Relaxed structures: Fm-3m Ag(111) on P6/mmm LaGa2(0001)

9 cells of Ag(111) on 4 of LaGa2(0001), with [1-10] along [11-20]; the film is strained by −1.1% and −1.1% in the plane and +0.9% along its normal. The learned potential PET-MAD placed the film on the substrate, for up to three pairs of terminations. DFT then relaxed up to 6 Å on each side of the interface, with the rest of the substrate held and the rest of the film rigid, and the same atoms of each slab alone.

The interface (Ag45Ga24La12), relaxed in r2SCAN+rVV10:
81
Lattice="8.5663 0 0 -4.2831 7.4186 0 0 0 35.84" pbc="T T F"
Ga 2.144 1.227 6.505
Ga 6.427 1.227 6.505
Ga 0.002 2.464 6.505
Ga 4.285 2.464 6.505
Ga 0.002 4.937 6.505
Ga 4.285 4.937 6.505
Ga -2.139 6.173 6.505
Ga 2.144 6.173 6.505
La -2.135 3.708 8.402
La 2.148 3.708 8.402
La -4.277 7.418 8.402
La 0.006 7.418 8.402
Ga 2.142 1.236 10.57
Ga 6.425 1.236 10.57
Ga 0 2.473 10.57
Ga 4.283 2.473 10.57
Ga 0 4.946 10.57
Ga 4.283 4.946 10.57
Ga -2.142 6.182 10.57
Ga 2.142 6.182 10.57
La -2.138 3.708 12.775
La 2.142 3.709 12.776
La -4.279 7.416 12.773
La 0.003 7.416 12.775
Ga 2.147 1.233 15.04
Ga 6.432 1.234 15.023
Ga 4.285 2.473 15.023
Ga 4.29 4.945 15.039
Ga 2.139 6.18 15.049
Ga 0.002 2.478 15.051
Ga 0.005 4.944 15.056
Ga -2.136 6.18 15.056
La 4.293 0.031 17.18
La 8.56 0.004 17.166
La 2.178 3.69 17.18
La 6.402 3.686 17.18
Ag 2.85 1.63 19.808
Ag 5.713 1.626 19.768
Ag 4.277 4.1 19.81
Ag 2.812 6.55 19.844
Ag -0.005 1.673 19.854
Ag -2.836 6.559 19.868
Ag -1.407 4.12 20.062
Ag 1.393 4.116 20.062
Ag -0.01 6.541 20.054
Ag 1.365 0.836 22.262
Ag 7.079 0.834 22.252
Ag 4.225 0.85 22.292
Ag 2.809 3.3 22.312
Ag 5.638 3.298 22.295
Ag 4.22 5.782 22.26
Ag -0.06 3.29 22.367
Ag -1.505 5.791 22.358
Ag 1.382 5.789 22.365
Ag 2.75 0.036 24.656
Ag 5.605 0.036 24.656
Ag 8.461 0.036 24.656
Ag 1.322 2.509 24.656
Ag 4.178 2.509 24.656
Ag 7.033 2.509 24.656
Ag -0.105 4.982 24.656
Ag 2.75 4.982 24.656
Ag 5.605 4.982 24.656
Ag -0.104 1.68 27.028
Ag 2.751 1.68 27.028
Ag 5.607 1.68 27.028
Ag -1.532 4.153 27.028
Ag 1.324 4.153 27.028
Ag 4.179 4.153 27.028
Ag -2.96 6.626 27.028
Ag -0.104 6.626 27.028
Ag 2.751 6.626 27.028
Ag 1.324 0.859 29.411
Ag 4.179 0.859 29.411
Ag 7.035 0.859 29.411
Ag -0.104 3.332 29.411
Ag 2.751 3.332 29.411
Ag 5.607 3.332 29.411
Ag -1.532 5.805 29.411
Ag 1.324 5.805 29.411
Ag 4.179 5.805 29.411

The strained slab of Fm-3m Ag(111) alone (Ag45), relaxed in r2SCAN+rVV10:
45
Lattice="8.5663 0 0 -4.2831 7.4186 0 0 0 23.04" pbc="T T F"
Ag -0.038 1.645 6.763
Ag 2.817 1.645 6.764
Ag 5.672 1.645 6.764
Ag -1.467 4.118 6.765
Ag 1.389 4.118 6.765
Ag 4.244 4.118 6.764
Ag -2.894 6.591 6.763
Ag -0.039 6.591 6.765
Ag 2.817 6.591 6.763
Ag 1.393 0.82 9.153
Ag 4.248 0.82 9.153
Ag 7.104 0.82 9.153
Ag -0.035 3.293 9.153
Ag 2.82 3.293 9.153
Ag 5.676 3.292 9.153
Ag -1.462 5.765 9.154
Ag 1.392 5.765 9.154
Ag 4.248 5.765 9.153
Ag 1.395 2.467 11.522
Ag 4.25 2.467 11.522
Ag 7.106 2.467 11.522
Ag -0.033 4.94 11.522
Ag 2.823 4.94 11.522
Ag 5.678 4.94 11.522
Ag -1.46 7.413 11.522
Ag 1.395 7.413 11.522
Ag 4.25 7.413 11.522
Ag -0.032 1.638 13.894
Ag 2.824 1.638 13.894
Ag 5.679 1.638 13.894
Ag -1.459 4.111 13.894
Ag 1.396 4.111 13.894
Ag 4.252 4.111 13.894
Ag -2.887 6.584 13.894
Ag -0.031 6.584 13.894
Ag 2.824 6.584 13.894
Ag 1.396 0.816 16.277
Ag 4.252 0.816 16.277
Ag 7.107 0.816 16.277
Ag -0.031 3.289 16.277
Ag 2.824 3.289 16.277
Ag 5.679 3.289 16.277
Ag -1.459 5.762 16.277
Ag 1.396 5.762 16.277
Ag 4.252 5.762 16.277
